Relaxed structures from a DFT study of NH2 adsorbed on Si-terminated tetragonal MoSi2(112) precovered with 16.9 Si per nm²

They can include metastable forms and reference structures, such as a clean host or a free molecule. Learned potentials proposed many of the starting structures, and made any amorphous part.

A slab (H2Mo24NSi81), relaxed in rev-vdW-DF2 with the first 48 atoms held:
108
Lattice="12.8556 0 0 -3.222 9.6417 0 0 0 27.5" pbc="T T F"
Si 3.178 3.18 6
Si 9.606 3.18 6
Si -0.039 6.394 6
Si 6.389 6.394 6
Si 3.172 9.608 6
Si 9.6 9.608 6
Si 5.609 2.397 6.673
Si 12.036 2.397 6.673
Si 2.392 5.611 6.673
Si 8.82 5.611 6.673
Si -0.825 8.825 6.673
Si 5.603 8.825 6.673
Mo 1.581 1.583 7.321
Mo 8.009 1.583 7.321
Mo 4.793 4.797 7.321
Mo 11.22 4.797 7.321
Mo 1.576 8.011 7.321
Mo 8.004 8.011 7.321
Si 3.982 0.769 7.968
Si 10.41 0.769 7.968
Si 0.765 3.983 7.968
Si 7.193 3.983 7.968
Si 3.977 7.197 7.968
Si 10.404 7.197 7.968
Si 3.196 3.199 8.641
Si 9.624 3.199 8.641
Si -0.02 6.413 8.641
Si 6.407 6.413 8.641
Si 3.191 9.627 8.641
Si 9.619 9.627 8.641
Mo 5.597 2.385 9.289
Mo 12.024 2.385 9.289
Mo 2.38 5.599 9.289
Mo 8.808 5.599 9.289
Mo -0.836 8.813 9.289
Mo 5.591 8.813 9.289
Si 1.57 1.571 9.937
Si 7.997 1.571 9.937
Si 4.781 4.785 9.937
Si 11.209 4.785 9.937
Si 1.564 7.999 9.937
Si 7.992 7.999 9.937
Si 4 0.787 10.609
Si 10.428 0.787 10.609
Si 0.784 4.001 10.609
Si 7.212 4.001 10.609
Si 3.995 7.215 10.609
Si 10.423 7.215 10.609
Mo 3.188 3.186 11.308
Mo 9.597 3.179 11.293
Mo -0.006 6.38 11.317
Mo 6.415 6.421 11.303
Mo 3.16 9.623 11.282
Mo 9.622 9.637 11.283
Si 5.577 2.41 11.871
Si 12.004 2.41 11.9
Si 2.386 5.601 11.903
Si -0.807 8.778 11.899
Si 5.586 8.819 11.933
Si 8.84 5.586 11.986
Si 1.609 1.591 12.502
Si 1.64 7.964 12.526
Si 8.013 8.094 12.474
Si 7.985 1.6 12.597
Si 4.793 4.827 12.605
Si 11.157 4.787 12.729
Mo 10.379 0.847 13.244
Mo 7.121 3.99 13.213
Mo 4.011 7.229 13.188
Mo -2.349 7.259 13.221
Mo 4.06 0.717 13.302
Mo 0.817 3.932 13.316
Si 6.754 6.43 13.783
Si 3.202 9.542 13.779
Si 9.471 9.58 13.821
Si 3.209 3.104 13.885
Si 9.438 3.189 13.869
Si 0.058 6.381 13.887
Si 5.951 2.138 14.541
Si 2.845 5.35 14.511
Si -1.148 9.239 14.472
Si 11.613 2.935 14.572
Si 5.391 9.473 14.787
Si 8.719 7.365 15.025
Si 1.155 8.297 15.096
Si 1.124 2.058 15.165
Si 6.048 4.702 15.425
Si 11.073 0.037 15.628
Si 5.348 7 15.601
Si -1.667 6.468 15.688
Si 3.401 1.456 15.808
Si 8.197 3.897 15.905
Si 0.429 4.821 15.875
Si 3.142 7.527 16.211
Si 4.256 3.589 16.509
Si 6.932 2.044 16.718
Si -0.825 8.529 16.68
Si 11.646 3.443 16.928
Si -0.294 1.251 16.978
Si 2.525 5.317 16.973
Si 9.848 5.096 17.102
Si 6.573 8.342 17.119
Si 4.409 9.471 17.054
Si 8.867 7.324 17.459
N 5.629 2.782 17.88
Si -2.525 9.101 18.314
H 5.188 2.073 18.482
H 6.024 3.506 18.496

A slab (H2Mo24NSi81), relaxed in rev-vdW-DF2 with the first 48 atoms held:
108
Lattice="12.8556 0 0 -3.222 9.6417 0 0 0 27.5" pbc="T T F"
Si 3.178 3.18 6
Si 9.606 3.18 6
Si -0.039 6.394 6
Si 6.389 6.394 6
Si 3.172 9.608 6
Si 9.6 9.608 6
Si 5.609 2.397 6.673
Si 12.036 2.397 6.673
Si 2.392 5.611 6.673
Si 8.82 5.611 6.673
Si -0.825 8.825 6.673
Si 5.603 8.825 6.673
Mo 1.581 1.583 7.321
Mo 8.009 1.583 7.321
Mo 4.793 4.797 7.321
Mo 11.22 4.797 7.321
Mo 1.576 8.011 7.321
Mo 8.004 8.011 7.321
Si 3.982 0.769 7.968
Si 10.41 0.769 7.968
Si 0.765 3.983 7.968
Si 7.193 3.983 7.968
Si 3.977 7.197 7.968
Si 10.404 7.197 7.968
Si 3.196 3.199 8.641
Si 9.624 3.199 8.641
Si -0.02 6.413 8.641
Si 6.407 6.413 8.641
Si 3.191 9.627 8.641
Si 9.619 9.627 8.641
Mo 5.597 2.385 9.289
Mo 12.024 2.385 9.289
Mo 2.38 5.599 9.289
Mo 8.808 5.599 9.289
Mo -0.836 8.813 9.289
Mo 5.591 8.813 9.289
Si 1.57 1.571 9.937
Si 7.997 1.571 9.937
Si 4.781 4.785 9.937
Si 11.209 4.785 9.937
Si 1.564 7.999 9.937
Si 7.992 7.999 9.937
Si 4 0.787 10.609
Si 10.428 0.787 10.609
Si 0.784 4.001 10.609
Si 7.212 4.001 10.609
Si 3.995 7.215 10.609
Si 10.423 7.215 10.609
Mo 3.181 3.184 11.289
Mo 9.6 3.179 11.285
Mo -0.012 6.389 11.299
Mo 6.416 6.424 11.292
Mo 3.162 9.63 11.269
Mo 9.621 9.635 11.284
Si 5.573 2.411 11.892
Si 12.024 2.411 11.898
Si 2.377 5.606 11.919
Si -0.817 8.788 11.929
Si 5.596 8.826 11.925
Si 8.829 5.584 11.998
Si 1.632 7.978 12.492
Si 8.018 8.089 12.48
Si 1.601 1.597 12.567
Si 7.992 1.601 12.602
Si 4.778 4.826 12.605
Si 11.153 4.781 12.724
Mo 10.405 0.854 13.229
Mo 7.101 3.986 13.224
Mo -2.367 7.241 13.194
Mo 4.008 7.25 13.157
Mo 4.049 0.732 13.304
Mo 0.809 3.962 13.28
Si 3.205 3.168 13.849
Si 6.685 6.417 13.79
Si 3.19 9.564 13.768
Si 9.532 9.581 13.841
Si 9.437 3.197 13.87
Si 0.023 6.383 13.881
Si 11.628 2.935 14.534
Si 5.952 2.161 14.638
Si 2.905 5.4 14.556
Si -1.133 9.316 14.587
Si 5.378 9.448 14.676
Si 8.705 7.347 14.974
Si 1.224 8.286 14.977
Si 1.203 2.554 15.446
Si 5.98 4.66 15.496
Si 11.084 0.072 15.589
Si -1.738 6.514 15.648
Si 5.189 6.957 15.587
Si 3.439 1.64 15.757
Si 8.171 3.834 15.87
Si 0.476 4.917 15.965
Si 3.045 7.642 16.41
Si -0.693 8.415 16.731
Si -0.358 1.386 16.924
Si 6.865 2.105 16.873
Si 11.582 3.568 16.9
Si 4.439 9.539 16.949
Si 4.71 3.273 17.015
Si 9.757 5.131 17.031
Si 2.588 5.332 16.961
Si 6.517 8.341 17.003
Si 8.748 7.314 17.406
Si -2.56 9.148 17.98
N -2.181 9.371 19.652
H -1.505 8.767 20.116
H 0.376 0.132 20.307

A slab (H2Mo24NSi81), relaxed in rev-vdW-DF2 with the first 48 atoms held:
108
Lattice="12.8556 0 0 -3.222 9.6417 0 0 0 27.5" pbc="T T F"
Si 3.178 3.18 6
Si 9.606 3.18 6
Si -0.039 6.394 6
Si 6.389 6.394 6
Si 3.172 9.608 6
Si 9.6 9.608 6
Si 5.609 2.397 6.673
Si 12.036 2.397 6.673
Si 2.392 5.611 6.673
Si 8.82 5.611 6.673
Si -0.825 8.825 6.673
Si 5.603 8.825 6.673
Mo 1.581 1.583 7.321
Mo 8.009 1.583 7.321
Mo 4.793 4.797 7.321
Mo 11.22 4.797 7.321
Mo 1.576 8.011 7.321
Mo 8.004 8.011 7.321
Si 3.982 0.769 7.968
Si 10.41 0.769 7.968
Si 0.765 3.983 7.968
Si 7.193 3.983 7.968
Si 3.977 7.197 7.968
Si 10.404 7.197 7.968
Si 3.196 3.199 8.641
Si 9.624 3.199 8.641
Si -0.02 6.413 8.641
Si 6.407 6.413 8.641
Si 3.191 9.627 8.641
Si 9.619 9.627 8.641
Mo 5.597 2.385 9.289
Mo 12.024 2.385 9.289
Mo 2.38 5.599 9.289
Mo 8.808 5.599 9.289
Mo -0.836 8.813 9.289
Mo 5.591 8.813 9.289
Si 1.57 1.571 9.937
Si 7.997 1.571 9.937
Si 4.781 4.785 9.937
Si 11.209 4.785 9.937
Si 1.564 7.999 9.937
Si 7.992 7.999 9.937
Si 4 0.787 10.609
Si 10.428 0.787 10.609
Si 0.784 4.001 10.609
Si 7.212 4.001 10.609
Si 3.995 7.215 10.609
Si 10.423 7.215 10.609
Mo 3.181 3.185 11.289
Mo 9.6 3.178 11.285
Mo -0.012 6.389 11.299
Mo 6.416 6.424 11.292
Mo 3.162 9.629 11.269
Mo 9.621 9.635 11.284
Si 5.573 2.411 11.892
Si 12.024 2.411 11.898
Si 2.378 5.606 11.919
Si -0.817 8.788 11.929
Si 5.596 8.826 11.925
Si 8.83 5.584 11.998
Si 1.632 7.978 12.493
Si 8.018 8.089 12.479
Si 1.6 1.597 12.567
Si 7.992 1.601 12.602
Si 4.779 4.826 12.606
Si 11.154 4.782 12.724
Mo 10.405 0.854 13.229
Mo 7.101 3.985 13.224
Mo -2.367 7.241 13.193
Mo 4.009 7.25 13.158
Mo 4.05 0.732 13.304
Mo 0.81 3.962 13.28
Si 3.205 3.168 13.849
Si 6.688 6.415 13.791
Si 3.19 9.563 13.768
Si 9.531 9.58 13.84
Si 9.438 3.197 13.869
Si 0.024 6.383 13.881
Si 11.629 2.935 14.534
Si 5.954 2.16 14.638
Si 2.904 5.4 14.555
Si -1.134 9.318 14.586
Si 5.379 9.448 14.674
Si 8.708 7.347 14.974
Si 1.222 8.287 14.98
Si 1.204 2.555 15.447
Si 5.983 4.659 15.498
Si 11.084 0.07 15.59
Si -1.738 6.513 15.647
Si 5.196 6.956 15.588
Si 3.44 1.64 15.757
Si 8.174 3.832 15.87
Si 0.477 4.916 15.966
Si 3.049 7.639 16.402
Si -0.691 8.415 16.727
Si -0.356 1.383 16.923
Si 6.867 2.104 16.873
Si 11.583 3.565 16.901
Si 4.441 9.538 16.945
Si 4.711 3.273 17.014
Si 9.759 5.13 17.03
Si 2.59 5.332 16.961
Si 6.519 8.34 17.007
Si 8.752 7.315 17.406
Si -2.554 9.149 17.981
N -2.171 9.376 19.651
H -1.493 8.776 20.116
H 0.383 0.131 20.308

A slab (H2Mo24NSi81), relaxed in rev-vdW-DF2 with the first 48 atoms held:
108
Lattice="12.8556 0 0 -3.222 9.6417 0 0 0 27.5" pbc="T T F"
Si 3.178 3.18 6
Si 9.606 3.18 6
Si -0.039 6.394 6
Si 6.389 6.394 6
Si 3.172 9.608 6
Si 9.6 9.608 6
Si 5.609 2.397 6.673
Si 12.036 2.397 6.673
Si 2.392 5.611 6.673
Si 8.82 5.611 6.673
Si -0.825 8.825 6.673
Si 5.603 8.825 6.673
Mo 1.581 1.583 7.321
Mo 8.009 1.583 7.321
Mo 4.793 4.797 7.321
Mo 11.22 4.797 7.321
Mo 1.576 8.011 7.321
Mo 8.004 8.011 7.321
Si 3.982 0.769 7.968
Si 10.41 0.769 7.968
Si 0.765 3.983 7.968
Si 7.193 3.983 7.968
Si 3.977 7.197 7.968
Si 10.404 7.197 7.968
Si 3.196 3.199 8.641
Si 9.624 3.199 8.641
Si -0.02 6.413 8.641
Si 6.407 6.413 8.641
Si 3.191 9.627 8.641
Si 9.619 9.627 8.641
Mo 5.597 2.385 9.289
Mo 12.024 2.385 9.289
Mo 2.38 5.599 9.289
Mo 8.808 5.599 9.289
Mo -0.836 8.813 9.289
Mo 5.591 8.813 9.289
Si 1.57 1.571 9.937
Si 7.997 1.571 9.937
Si 4.781 4.785 9.937
Si 11.209 4.785 9.937
Si 1.564 7.999 9.937
Si 7.992 7.999 9.937
Si 4 0.787 10.609
Si 10.428 0.787 10.609
Si 0.784 4.001 10.609
Si 7.212 4.001 10.609
Si 3.995 7.215 10.609
Si 10.423 7.215 10.609
Mo 3.186 3.191 11.298
Mo 9.605 3.18 11.276
Mo -0.002 6.386 11.3
Mo 6.407 6.421 11.308
Mo 3.168 9.627 11.295
Mo 9.611 9.631 11.251
Si 5.571 2.412 11.892
Si 12.028 2.416 11.896
Si 2.378 5.605 11.938
Si -0.813 8.78 11.889
Si 5.594 8.819 11.915
Si 8.847 5.58 11.986
Si 1.628 7.974 12.537
Si 8.018 8.074 12.477
Si 1.577 1.594 12.57
Si 8.005 1.602 12.585
Si 4.792 4.832 12.635
Si 11.175 4.784 12.735
Mo 10.397 0.853 13.204
Mo 7.129 3.972 13.208
Mo -2.355 7.245 13.174
Mo 4.026 7.275 13.245
Mo 4.015 0.728 13.259
Mo 0.825 3.958 13.281
Si 9.486 3.197 13.841
Si 6.757 6.39 13.811
Si 3.13 9.568 13.847
Si 9.468 9.577 13.796
Si 3.229 3.129 13.859
Si 0.034 6.393 13.894
Si -1.216 9.338 14.424
Si 5.867 2.189 14.534
Si 11.667 2.923 14.557
Si 2.902 5.365 14.576
Si 5.439 9.361 14.615
Si 8.753 7.331 14.972
Si 1.047 8.396 15.076
Si 1.248 2.623 15.517
Si 6.071 4.583 15.504
Si 11.102 0.082 15.588
Si 5.318 6.835 15.638
Si -1.689 6.587 15.665
Si 3.397 1.471 15.793
Si 8.267 3.795 15.84
Si 0.5 4.96 16.005
Si 3.091 7.654 16.046
Si -0.866 8.712 16.644
Si 5.091 2.838 16.804
Si 4.52 9.502 16.826
Si -0.285 1.342 16.946
Si 11.616 3.538 16.917
Si 9.81 5.16 17
Si 2.631 5.434 16.959
Si 6.577 8.303 17.017
Si 7.284 2.114 17.308
Si 8.858 7.37 17.401
Si -2.567 9.177 18.294
N 7.757 2.456 18.944
H 8.693 2.221 19.27
H 7.4 3.286 19.416
